Relaxed structures from a DFT study of a Si dangling bond (backed by two Ge and one Si) near the interface of HfO2/SiO2 on Si0.75Ge0.25(001) strained to Si

They can include metastable forms and reference structures, such as a clean host or a free molecule. Learned potentials proposed many of the starting structures, and made any amorphous part.

A reaction's end (ClGe22H4Hf33O130Si100, net moment 1 μB), relaxed in r2SCAN:
290
Lattice="10.8885 0 0 0 10.8885 0 1.0626 -0.3853 38.1647" pbc="T T T"
O 2.792 2.732 0.092
O 8.303 8.103 0.137
Si 3.991 3.834 0.232
Si 9.454 9.253 0.214
Si 1.538 1.725 0.336
Si 2.085 7.164 0.271
Si 7.173 6.971 0.394
Si 4.118 9.522 0.398
Si 7.34 1.663 0.544
Si 8.924 3.399 0.681
Si 0.241 8.116 1.477
Ge 2.783 0.103 1.639
Si 3.029 5.511 1.62
Si 5.582 2.736 1.651
Ge 5.573 8.161 1.662
Si 8.462 10.87 1.677
Ge 10.879 2.688 1.803
Ge 8.244 5.378 1.754
Si 4.233 1.386 3.031
Ge 1.507 4.193 2.981
Si 9.796 6.765 2.954
Si 1.488 9.489 2.99
Ge 6.992 9.562 3.029
Si 4.305 6.769 3.12
Si 9.717 1.226 3.218
Si 6.872 4.045 3.151
Si 5.578 0.015 4.408
Si 8.309 2.675 4.448
Ge 2.869 2.751 4.406
Si 0.167 5.479 4.441
Ge 8.39 8.115 4.377
Si 2.884 8.167 4.383
Si 5.612 5.439 4.535
Si 0.224 10.788 4.505
Si 1.541 1.343 5.825
Si 6.941 1.341 5.784
Si 4.217 4.094 5.824
Si 9.699 4.068 5.791
Si 1.534 6.824 5.768
Si 7.012 6.792 5.841
Si 4.249 9.518 5.791
Si 9.711 9.478 5.814
Si 2.93 0.019 7.182
Ge 8.325 -0.025 7.161
Ge 5.574 2.693 7.168
Si 11.057 2.708 7.18
Si 8.378 5.44 7.191
Ge 2.87 5.469 7.194
Ge 11.043 8.11 7.199
Si 5.629 8.166 7.181
Si 9.702 1.346 8.549
Si 4.258 1.344 8.606
Si 1.509 4.079 8.568
Ge 6.966 4.093 8.561
Si 4.287 6.802 8.569
Si 9.693 6.766 8.622
Ge 1.539 9.542 8.562
Si 6.977 9.508 8.581
Si 11.007 -0.022 9.928
Si 2.917 2.769 9.919
Si 5.66 0.003 9.951
Ge 8.325 2.675 9.97
Si 5.603 5.446 9.963
Si 11.065 5.42 9.973
Ge 2.935 8.158 9.978
Si 8.332 8.158 9.961
Si 1.524 1.371 11.151
Si 9.671 4.087 11.306
Si 1.534 6.784 11.344
Si 6.956 6.806 11.307
Si 4.344 9.541 11.31
Si 6.971 1.318 11.415
Si 4.28 4.09 11.374
Si 9.667 9.52 11.37
Ge 2.93 0.086 12.529
Ge 11.029 2.634 12.564
Si 2.95 5.512 12.719
Ge 8.306 5.452 12.712
Si 11.07 8.16 12.698
Si 8.309 -0.047 12.816
Si 5.633 2.709 12.78
Ge 5.656 8.169 12.766
Ge 1.537 4.049 13.899
Si 1.618 9.575 13.896
Si 4.261 1.308 14.095
Si 9.743 1.295 14.084
Si 9.718 6.827 14.092
Si 6.957 4.08 14.179
Si 4.21 6.889 14.202
Ge 7.008 9.501 14.368
Si 2.618 2.483 15.246
Si 10.896 5.192 15.246
Si 0.522 0.158 15.321
Si 8.689 2.948 15.334
Si 3.233 8.746 15.37
Si 5.028 10.395 15.42
Si 5.815 5.739 15.463
Si 8.23 7.812 15.64
O 1.544 1.359 15.763
O 9.794 4.082 15.813
O 7.042 6.727 15.904
H 0.779 5.803 16.349
O 3.055 3.291 16.585
O 8.158 2.174 16.673
O 11.167 10.227 16.728
H 5.265 -0.062 16.828
O 2.452 8.626 16.842
O 5.086 5.397 16.882
O 8.882 8.057 17.132
Si 1.256 9.343 17.698
Si 2.585 3.361 18.13
O 6.469 3.55 18.052
Si 7.847 2.706 18.169
O 1.059 3.954 18.239
O 10.016 5.888 18.164
Si 5.3 4.643 18.286
Si 9.77 7.477 18.37
O 11.202 8.228 18.396
O 2.681 1.879 18.741
O 9.219 3.446 18.664
O 3.817 4.199 18.807
Si 10.494 4.47 18.813
O 1.945 10.244 18.852
O 7.428 1.492 19.124
O 5.936 5.574 19.451
Si 2.059 0.741 19.688
O 8.986 7.721 19.797
O 0.561 1.274 20.05
O 6.665 10.06 20.139
Si 7.526 0.537 20.409
O 10.726 4.725 20.382
O 9.124 0.253 20.589
O 2.923 0.558 21.036
Si 6.386 5.185 20.962
Si 10.383 1.028 21.212
O 7.831 4.527 21.228
Si 9.194 7.985 21.387
Hf 5.998 8.793 21.472
O 5.286 4.149 21.591
O 6.386 6.656 21.667
O 10.368 8.946 21.735
O 7.074 1.205 21.8
O 3.253 5.75 21.818
Hf 9.714 4.457 21.988
O 4.145 8.224 22.035
O 10.025 2.412 22.057
O 9.323 6.575 22.241
O 7.857 8.569 22.218
O 2.852 3.133 22.319
Si 3.889 4.357 22.345
O 1.547 7.687 22.305
O 11.034 0.273 22.493
Si 3.012 7.177 22.524
O 5.385 10.276 22.728
Hf 3.149 1.026 22.945
O 11.293 4.809 23.298
Hf 0.691 9.227 23.278
O 2.581 9.946 23.445
Hf 7.582 6.634 23.491
Hf 6.577 0.846 23.686
O 4.905 1.958 23.733
O 1.589 1.806 23.886
O 3.84 4.592 24.003
O 6.47 5.003 23.967
Hf 10.434 1.533 24.115
O 8.861 4.861 24.107
O 8.408 1.977 24.158
O 3.347 7.2 24.199
O 5.879 7.613 24.191
Hf 1.845 3.821 24.324
Hf 4.437 9.188 24.277
O 11.466 7.822 24.813
Hf 10.435 6.028 24.885
O 8.739 7.453 24.937
O 10.636 10.594 24.887
O 6.222 10.144 25.038
Hf 5.039 5.918 25.133
O 3.717 0.335 25.199
Hf 7.505 3.603 25.161
O 11.001 3.072 25.41
O 1.384 5.475 25.618
O 6.581 1.667 25.696
Hf 4.542 2.2 25.868
O 2.717 3.008 26.052
O 5.591 4.008 26.078
Hf 2.158 7.312 26.165
O 3.716 8.77 26.18
O 6.71 6.265 26.463
O 3.764 6.02 26.661
O 8.607 9.77 26.672
O 9.798 5.995 26.761
Hf 6.823 -0.24 26.899
Hf 8.307 7.583 26.928
Hf 10.524 10.419 26.943
O 1.454 0.776 26.993
O 1.279 9.116 27.017
Hf 3.017 10.475 27.045
O 8.003 3.752 27.052
O 9.926 1.453 27.179
Hf 0.942 2.715 27.31
O 4.689 0.891 27.495
O 6.497 8.808 27.674
Hf 6.517 4.912 28.034
O 1.951 6.903 28.225
O 9.976 7.943 28.175
O 7.271 1.138 28.331
O 10.392 3.915 28.352
Hf 8.883 2.493 28.526
O 2.243 3.788 28.475
O 4.91 3.671 28.595
Hf 3.385 5.466 28.647
O 8.026 6.171 28.693
Hf 9.958 5.853 28.906
O 5.237 6.382 28.988
O 2.755 9.738 29.007
O 10.619 10.335 29.024
Hf 0.832 8.511 29.131
Hf 5.608 1.889 29.348
O 0.919 1.867 29.497
O 7.301 3.465 29.549
Hf 5.796 8.319 29.503
O 5.432 10.492 29.783
O 3.736 1.519 30.036
O 11.075 6.932 30.269
O 9.274 1.874 30.424
Hf 2.35 2.966 30.359
O 2.912 5.104 30.534
O 7.414 8.206 30.486
Hf 3.628 10.38 30.634
Hf 10.899 0.486 30.74
O 9.542 4.665 30.889
O 4.407 8.463 30.959
O 0.901 9.363 31.039
O 5.848 2.512 31.388
Hf 7.931 3.229 31.542
O 1.944 0.871 31.743
O 1.048 3.686 31.816
Si 10.569 4.501 32.117
Si 7.732 8.405 32.056
O 3.495 3.379 32.23
O 7.088 4.918 32.211
Hf 11.18 7.865 32.298
O 9.881 0.102 32.439
O 2.408 7.207 32.372
O 9.186 7.846 32.351
O 7.466 9.95 32.422
Hf 2.509 5.186 32.613
Si 4.83 2.602 32.667
O 7.793 1.695 32.781
O 11.231 5.806 32.795
O 3.238 9.837 32.761
O 6.516 7.588 32.862
O 4.265 1.115 33.027
Hf 4.109 7.952 33.002
Si 8.399 0.236 33.067
Si 2.759 0.458 33.117
O 4.754 5.941 33.067
O 9.726 3.578 33.201
Si 6.401 5.936 33.222
O 5.423 3.309 34.014
O 11.214 8.716 34.09
O 1.946 0.705 34.454
O 2.517 5.307 34.566
O 7.24 5.846 34.622
O 8.222 0.021 34.686
Si 9.936 3.357 34.857
O 3.512 7.762 34.875
O 11.441 2.748 35.166
O 8.729 2.453 35.402
O 9.362 7.385 35.411
O 3.445 2.508 35.469
Si 5.073 2.757 35.527
O 9.641 4.825 35.461
Si 2.597 6.59 35.546
Si 10.819 8.138 35.537
O 6.14 1.511 35.648
Si 1.926 1.887 35.58
Si 8.525 6.016 35.614
Si 7.75 1.184 35.705
O 1.101 7.094 35.932
O 5.414 3.729 36.795
O 10.777 9.214 36.787
O 1.841 1.176 37.037
O 3.229 6.096 36.954
O 7.859 5.968 37.096
O 8.053 0.706 37.212
Cl 1.365 4.428 37.433
H 5.86 9.727 37.38
H 11.06 3.748 37.545
O 4.01 8.114 38.085

A reaction's end (ClGe22H4Hf33O130Si100, net moment 1 μB), relaxed in r2SCAN:
290
Lattice="10.8885 0 0 0 10.8885 0 1.0626 -0.3853 38.1647" pbc="T T T"
O 2.797 2.749 0.082
O 8.308 8.102 0.13
Si 3.999 3.846 0.228
Si 9.47 9.239 0.208
Si 1.568 1.714 0.335
Si 2.07 7.13 0.268
Si 7.182 6.97 0.401
Si 4.126 9.481 0.379
Si 9.42 3.824 0.493
Si 7.274 1.576 0.586
Si 0.25 8.112 1.483
Ge 2.808 0.08 1.613
Si 5.586 2.746 1.644
Si 3.032 5.501 1.628
Ge 5.582 8.153 1.665
Si 8.478 10.849 1.675
Ge 10.927 2.638 1.829
Ge 8.233 5.38 1.77
Si 4.238 1.379 3.021
Ge 1.528 4.175 2.995
Si 9.79 6.773 2.963
Si 1.494 9.496 2.984
Ge 7 9.548 3.036
Si 6.883 4.035 3.143
Si 4.309 6.766 3.122
Si 9.7 1.227 3.216
Si 5.586 0.014 4.402
Ge 2.886 2.74 4.418
Si 0.172 5.475 4.434
Ge 8.399 8.115 4.397
Si 2.888 8.169 4.381
Si 8.31 2.678 4.453
Si 5.626 5.434 4.525
Si 0.227 10.799 4.496
Si 1.545 1.34 5.83
Si 6.946 1.337 5.785
Si 4.235 4.092 5.824
Si 9.707 4.068 5.791
Si 1.539 6.821 5.763
Si 7.017 6.785 5.846
Si 4.256 9.517 5.788
Si 9.723 9.486 5.817
Si 2.936 0.015 7.182
Ge 8.333 -0.023 7.164
Ge 5.584 2.692 7.172
Si 11.063 2.707 7.182
Si 8.385 5.435 7.194
Ge 2.879 5.467 7.187
Ge 11.053 8.11 7.196
Si 5.634 8.164 7.18
Si 4.264 1.342 8.605
Si 9.708 1.347 8.552
Si 1.517 4.08 8.565
Ge 6.976 4.088 8.566
Si 4.292 6.799 8.568
Si 9.699 6.766 8.619
Ge 1.548 9.538 8.564
Si 6.983 9.506 8.58
Si 11.014 -0.024 9.928
Si 2.923 2.769 9.918
Si 5.666 0.002 9.95
Ge 8.333 2.673 9.976
Si 5.609 5.444 9.962
Si 11.072 5.42 9.97
Ge 2.942 8.154 9.98
Si 8.338 8.157 9.96
Si 1.53 1.371 11.151
Si 9.679 4.087 11.306
Si 1.539 6.782 11.345
Si 6.962 6.805 11.306
Si 4.351 9.54 11.31
Si 6.976 1.316 11.417
Si 4.286 4.089 11.374
Si 9.672 9.519 11.369
Ge 2.937 0.086 12.528
Ge 11.035 2.634 12.564
Si 2.956 5.51 12.72
Ge 8.312 5.453 12.711
Si 11.076 8.159 12.698
Si 8.315 -0.049 12.817
Si 5.638 2.708 12.78
Ge 5.662 8.168 12.767
Ge 1.542 4.048 13.901
Si 1.624 9.574 13.895
Si 4.266 1.308 14.096
Si 9.747 1.295 14.084
Si 9.723 6.827 14.093
Si 6.962 4.08 14.177
Si 4.215 6.888 14.202
Ge 7.013 9.5 14.368
Si 2.622 2.482 15.248
Si 10.9 5.191 15.247
Si 0.526 0.157 15.32
Si 8.692 2.949 15.333
Si 3.237 8.746 15.371
Si 5.033 10.394 15.421
Si 5.819 5.737 15.462
Si 8.233 7.811 15.64
O 1.548 1.357 15.763
O 9.798 4.081 15.814
O 7.046 6.725 15.905
H 0.783 5.802 16.35
O 3.057 3.29 16.587
O 8.156 2.176 16.671
O 11.169 10.225 16.726
H 5.27 -0.064 16.829
O 2.455 8.626 16.842
O 5.09 5.393 16.88
O 8.884 8.058 17.133
Si 1.258 9.342 17.697
Si 2.584 3.362 18.132
O 6.465 3.545 18.059
Si 7.846 2.705 18.169
O 1.058 3.954 18.238
O 10.016 5.888 18.165
Si 5.299 4.642 18.287
Si 9.771 7.478 18.37
O 11.204 8.227 18.396
O 2.679 1.881 18.745
O 9.218 3.447 18.663
O 3.815 4.203 18.808
Si 10.493 4.471 18.813
O 1.946 10.245 18.851
O 7.433 1.486 19.121
O 5.935 5.574 19.451
Si 2.057 0.741 19.689
O 8.987 7.722 19.797
O 0.557 1.271 20.049
O 6.661 10.059 20.139
Si 7.524 0.536 20.409
O 10.724 4.724 20.382
O 9.12 0.25 20.594
O 2.919 0.558 21.038
Si 6.383 5.185 20.962
Si 10.38 1.027 21.213
O 7.828 4.527 21.229
Si 9.191 7.985 21.388
Hf 5.994 8.793 21.473
O 5.282 4.15 21.591
O 6.382 6.657 21.667
O 10.365 8.947 21.736
O 7.069 1.207 21.798
O 3.249 5.75 21.818
Hf 9.711 4.457 21.988
O 4.142 8.224 22.034
O 10.023 2.412 22.057
O 9.32 6.575 22.241
O 7.854 8.568 22.218
O 2.848 3.134 22.32
Si 3.886 4.357 22.345
O 1.544 7.688 22.306
O 11.033 0.274 22.494
Si 3.008 7.178 22.524
O 5.382 10.276 22.728
Hf 3.145 1.027 22.945
O 11.289 4.81 23.299
Hf 0.687 9.228 23.279
O 2.578 9.947 23.446
Hf 7.579 6.634 23.491
Hf 6.573 0.847 23.685
O 4.901 1.959 23.733
O 1.585 1.807 23.888
O 3.837 4.593 24.003
O 6.466 5.004 23.968
Hf 10.43 1.534 24.115
O 8.856 4.861 24.107
O 8.404 1.978 24.158
O 3.343 7.201 24.199
O 5.876 7.614 24.191
Hf 1.841 3.823 24.325
Hf 4.433 9.189 24.278
O 11.46 7.823 24.813
Hf 10.43 6.028 24.885
O 8.733 7.453 24.938
O 10.631 10.596 24.887
O 6.218 10.146 25.038
Hf 5.035 5.919 25.133
O 3.713 0.337 25.2
Hf 7.5 3.603 25.162
O 10.996 3.072 25.41
O 1.379 5.476 25.619
O 6.577 1.668 25.696
Hf 4.538 2.201 25.869
O 2.713 3.009 26.052
O 5.586 4.009 26.08
Hf 2.153 7.314 26.163
O 3.711 8.771 26.18
O 6.703 6.267 26.466
O 3.759 6.022 26.659
O 8.601 9.77 26.673
O 9.792 5.995 26.761
Hf 6.818 -0.239 26.9
Hf 8.301 7.584 26.929
Hf 10.519 10.42 26.943
O 1.449 0.776 26.994
O 1.275 9.118 27.017
Hf 3.013 10.476 27.046
O 7.996 3.753 27.053
O 9.92 1.453 27.18
Hf 0.936 2.716 27.309
O 4.684 0.892 27.497
O 6.489 8.812 27.68
Hf 6.511 4.913 28.036
O 1.946 6.905 28.224
O 9.971 7.944 28.174
O 7.265 1.137 28.334
O 10.387 3.914 28.354
Hf 8.876 2.494 28.527
O 2.238 3.79 28.473
O 4.905 3.671 28.598
Hf 3.38 5.469 28.645
O 8.022 6.17 28.695
Hf 9.954 5.854 28.906
O 5.23 6.386 28.989
O 2.753 9.737 29.007
O 10.614 10.336 29.025
Hf 0.829 8.512 29.13
Hf 5.601 1.887 29.351
O 0.917 1.867 29.498
Hf 5.781 8.325 29.508
O 7.297 3.467 29.552
O 5.42 10.494 29.791
O 3.729 1.518 30.04
O 11.069 6.934 30.267
O 9.271 1.876 30.424
Hf 2.348 2.97 30.357
O 2.909 5.108 30.531
O 7.4 8.206 30.487
Hf 3.613 10.379 30.642
Hf 10.894 0.488 30.739
O 9.537 4.666 30.891
O 4.396 8.467 30.972
O 0.903 9.364 31.038
O 5.843 2.513 31.39
Hf 7.928 3.233 31.545
O 1.94 0.871 31.748
O 1.048 3.692 31.81
Si 10.567 4.503 32.116
Si 7.721 8.404 32.057
O 3.492 3.381 32.228
O 7.084 4.919 32.222
O 9.176 7.844 32.346
Hf 11.171 7.867 32.295
O 9.876 0.098 32.437
O 2.398 7.211 32.379
O 7.459 9.95 32.424
Hf 2.506 5.189 32.609
Si 4.825 2.605 32.668
O 7.79 1.695 32.777
O 11.227 5.81 32.79
O 3.227 9.842 32.783
O 6.503 7.589 32.864
O 4.259 1.12 33.036
Hf 4.095 7.956 33.02
Si 8.394 0.236 33.066
Si 2.751 0.467 33.126
O 4.74 5.942 33.065
O 9.738 3.576 33.203
Si 6.386 5.939 33.226
O 5.422 3.313 34.013
O 11.199 8.723 34.085
O 1.934 0.734 34.458
O 2.495 5.273 34.565
O 7.208 5.859 34.635
O 8.215 0.023 34.686
Si 9.943 3.379 34.865
O 3.494 7.727 34.887
O 11.458 2.803 35.196
O 8.731 2.456 35.374
O 9.616 4.846 35.444
O 9.334 7.405 35.408
O 3.447 2.528 35.481
Si 5.076 2.771 35.53
Si 2.568 6.554 35.549
Si 10.803 8.135 35.528
Si 1.926 1.914 35.586
Si 8.504 6.031 35.614
Si 7.753 1.195 35.698
O 6.143 1.524 35.657
O 1.069 7.067 35.903
O 5.424 3.747 36.793
O 10.789 9.207 36.783
O 1.836 1.213 37.047
O 3.161 6.042 36.962
O 7.857 5.97 37.105
O 8.074 0.724 37.207
H 5.863 9.682 37.356
H 9.849 2.793 37.485
Cl 11.925 4.6 37.692
O 4.031 8.056 38.067

A reaction's end (ClGe22H4Hf33O130Si100, net moment 1 μB), relaxed in r2SCAN:
290
Lattice="10.8885 0 0 0 10.8885 0 1.0626 -0.3853 38.1647" pbc="T T T"
O 2.732 2.815 0.102
O 8.317 8.09 0.134
Si 3.998 3.846 0.239
Si 9.459 9.248 0.213
Si 1.547 1.722 0.343
H 0.639 4.777 0.319
Si 2.102 7.177 0.266
Si 7.188 6.956 0.401
Si 4.141 9.514 0.378
Si 7.371 1.689 0.543
Si 8.958 3.413 0.591
Si 0.251 8.123 1.478
Ge 2.807 0.098 1.619
Si 5.588 2.736 1.639
Si 3.049 5.529 1.627
Ge 8.238 5.339 1.748
Ge 5.584 8.158 1.656
Si 8.46 10.87 1.664
Ge 10.861 2.667 1.784
Si 9.783 6.759 2.939
Si 4.241 1.389 3.018
Ge 1.496 4.194 2.968
Si 1.488 9.508 2.983
Ge 6.994 9.567 3.023
Si 6.85 4.056 3.15
Si 4.305 6.795 3.132
Si 9.695 1.233 3.213
Si 5.578 0.019 4.403
Ge 2.868 2.75 4.39
Si 8.292 2.688 4.439
Si 0.159 5.485 4.431
Ge 8.386 8.115 4.368
Si 2.875 8.187 4.384
Si 5.6 5.448 4.537
Si 0.216 10.803 4.495
Si 6.937 1.346 5.78
Si 1.535 1.351 5.818
Si 4.205 4.101 5.818
Si 9.691 4.073 5.782
Si 1.527 6.829 5.76
Si 7.007 6.799 5.838
Si 4.247 9.529 5.79
Si 9.708 9.482 5.802
Si 2.925 0.029 7.177
Ge 8.321 -0.022 7.154
Ge 5.565 2.698 7.16
Si 11.05 2.715 7.173
Si 8.373 5.446 7.185
Ge 2.86 5.474 7.189
Ge 11.037 8.116 7.191
Si 5.625 8.173 7.178
Si 9.697 1.35 8.542
Si 4.252 1.352 8.603
Si 1.5 4.086 8.564
Ge 6.96 4.098 8.553
Si 4.281 6.806 8.562
Si 9.687 6.772 8.616
Ge 1.534 9.547 8.554
Si 6.972 9.515 8.577
Si 5.655 0.01 9.947
Si 11.002 -0.016 9.922
Si 2.91 2.777 9.914
Ge 8.319 2.679 9.963
Si 11.058 5.426 9.969
Si 5.597 5.451 9.957
Ge 2.93 8.163 9.971
Si 8.327 8.164 9.956
Si 1.518 1.377 11.145
Si 9.664 4.092 11.301
Si 1.528 6.79 11.339
Si 6.951 6.811 11.301
Si 4.339 9.546 11.305
Si 6.966 1.324 11.411
Si 4.275 4.096 11.369
Si 9.662 9.526 11.364
Ge 2.925 0.091 12.523
Ge 11.023 2.639 12.559
Si 2.945 5.518 12.715
Ge 8.299 5.457 12.707
Si 11.065 8.166 12.694
Si 8.305 -0.042 12.812
Si 5.627 2.714 12.775
Ge 5.65 8.174 12.762
Ge 1.532 4.054 13.895
Si 1.614 9.579 13.892
Si 4.256 1.313 14.09
Si 9.738 1.3 14.08
Si 9.713 6.832 14.087
Si 6.952 4.084 14.175
Si 4.206 6.893 14.199
Ge 7.004 9.506 14.364
Si 2.613 2.488 15.242
Si 10.89 5.196 15.242
Si 0.518 0.162 15.318
Si 8.684 2.953 15.33
Si 3.229 8.751 15.366
Si 5.023 10.4 15.415
Si 5.811 5.742 15.46
Si 8.226 7.816 15.637
O 1.539 1.364 15.76
O 9.788 4.087 15.81
O 7.036 6.732 15.901
H 0.773 5.808 16.345
O 3.053 3.294 16.582
O 8.152 2.178 16.669
O 11.163 10.232 16.725
H 5.259 -0.056 16.823
O 2.447 8.63 16.837
O 5.087 5.397 16.881
O 8.878 8.057 17.131
Si 1.252 9.346 17.694
Si 2.583 3.364 18.128
O 6.465 3.548 18.058
Si 7.846 2.706 18.167
O 1.057 3.956 18.236
O 10.014 5.89 18.165
Si 5.298 4.643 18.286
Si 9.767 7.479 18.368
O 11.198 8.232 18.393
O 2.678 1.881 18.74
O 9.218 3.447 18.661
O 3.814 4.202 18.806
Si 10.493 4.472 18.811
O 1.943 10.246 18.849
O 7.434 1.489 19.121
O 5.934 5.574 19.452
Si 2.058 0.742 19.686
O 8.986 7.723 19.797
O 0.561 1.273 20.05
O 6.665 10.059 20.138
Si 7.527 0.536 20.408
O 10.726 4.723 20.381
O 9.124 0.25 20.593
O 2.923 0.558 21.034
Si 6.387 5.182 20.961
Si 10.384 1.026 21.214
O 7.832 4.524 21.227
Si 9.194 7.983 21.387
Hf 6 8.79 21.47
O 5.288 4.147 21.591
O 6.388 6.654 21.668
O 10.369 8.943 21.737
O 7.073 1.206 21.798
O 3.254 5.747 21.819
Hf 9.715 4.455 21.987
O 4.148 8.22 22.038
O 10.027 2.41 22.059
O 9.323 6.572 22.24
O 7.857 8.567 22.219
O 2.854 3.131 22.32
Si 3.892 4.354 22.346
O 1.55 7.685 22.306
O 11.036 0.271 22.494
Si 3.014 7.174 22.525
O 5.387 10.272 22.727
Hf 3.151 1.023 22.943
O 11.294 4.806 23.299
Hf 0.693 9.224 23.279
O 2.583 9.944 23.444
Hf 7.583 6.63 23.492
Hf 6.579 0.843 23.685
O 4.906 1.954 23.733
O 1.591 1.803 23.886
O 3.843 4.589 24.004
O 6.472 4.999 23.969
Hf 10.436 1.53 24.116
O 8.862 4.857 24.107
O 8.41 1.973 24.159
O 3.349 7.196 24.2
O 5.881 7.609 24.195
Hf 1.847 3.818 24.324
Hf 4.439 9.185 24.277
O 11.467 7.819 24.813
Hf 10.437 6.024 24.886
O 8.74 7.448 24.939
O 10.639 10.591 24.888
O 6.225 10.14 25.037
Hf 5.041 5.914 25.136
O 3.719 0.331 25.2
Hf 7.506 3.599 25.163
O 11.004 3.068 25.411
O 1.386 5.471 25.619
O 6.583 1.663 25.695
Hf 4.544 2.195 25.868
O 2.719 3.004 26.052
O 5.593 4.004 26.081
Hf 2.16 7.308 26.165
O 3.718 8.766 26.18
O 6.712 6.261 26.467
O 3.766 6.016 26.663
O 8.61 9.764 26.674
O 9.8 5.991 26.763
Hf 6.827 -0.245 26.898
Hf 8.31 7.578 26.93
Hf 10.528 10.415 26.944
O 1.458 0.772 26.997
O 1.282 9.112 27.017
Hf 3.021 10.47 27.046
O 8.004 3.748 27.053
O 9.929 1.448 27.179
Hf 0.945 2.711 27.31
O 4.692 0.887 27.497
O 6.5 8.805 27.678
Hf 6.519 4.907 28.038
O 1.952 6.898 28.226
O 9.979 7.937 28.178
O 7.273 1.132 28.332
O 10.395 3.909 28.355
Hf 8.885 2.488 28.526
O 2.247 3.785 28.476
O 4.913 3.667 28.601
Hf 3.387 5.464 28.65
O 8.03 6.164 28.698
Hf 9.963 5.848 28.909
O 5.239 6.379 28.991
O 2.761 9.73 29.007
O 10.622 10.33 29.026
Hf 0.836 8.506 29.131
Hf 5.61 1.882 29.35
O 0.924 1.863 29.501
Hf 5.797 8.316 29.507
O 7.306 3.459 29.551
O 5.432 10.486 29.787
O 3.738 1.512 30.039
O 11.079 6.927 30.271
O 9.278 1.868 30.423
Hf 2.356 2.964 30.361
O 2.913 5.103 30.537
O 7.415 8.204 30.489
Hf 3.627 10.372 30.637
Hf 10.903 0.482 30.741
O 9.551 4.656 30.899
O 4.41 8.458 30.967
O 0.912 9.357 31.039
O 5.855 2.502 31.391
Hf 7.939 3.223 31.543
O 1.952 0.862 31.745
O 1.058 3.68 31.823
Si 10.579 4.495 32.126
Si 7.737 8.4 32.059
O 3.505 3.376 32.227
O 7.092 4.912 32.208
O 9.191 7.838 32.348
Hf 11.186 7.861 32.298
O 9.887 0.098 32.44
O 2.415 7.204 32.387
O 7.473 9.944 32.43
Hf 2.52 5.181 32.618
Si 4.837 2.598 32.669
O 7.803 1.692 32.783
O 11.242 5.803 32.798
O 3.245 9.832 32.774
O 6.521 7.581 32.866
O 4.269 1.114 33.038
Hf 4.119 7.948 33.012
Si 8.406 0.232 33.072
Si 2.764 0.454 33.12
O 4.759 5.934 33.066
O 9.743 3.575 33.218
Si 6.407 5.929 33.222
O 5.428 3.309 34.015
O 11.209 8.731 34.081
O 1.942 0.709 34.452
O 2.521 5.281 34.576
O 7.25 5.835 34.619
O 8.23 0.02 34.691
Si 9.952 3.358 34.874
O 3.537 7.732 34.888
O 11.469 2.78 35.195
O 8.743 2.449 35.4
O 9.368 7.386 35.404
O 3.452 2.511 35.477
Si 5.083 2.759 35.529
O 9.655 4.83 35.474
Si 10.823 8.143 35.527
O 6.149 1.514 35.648
Si 1.936 1.885 35.58
Si 8.53 6.018 35.616
Si 2.606 6.568 35.552
Si 7.761 1.183 35.713
O 1.108 7.092 35.896
O 5.42 3.729 36.798
O 10.787 9.208 36.785
O 1.849 1.189 37.04
O 3.193 6.058 36.973
O 7.862 5.973 37.095
O 8.055 0.71 37.22
H 5.888 9.726 37.368
Cl 11.788 4.675 37.506
O 4.04 8.105 38.04
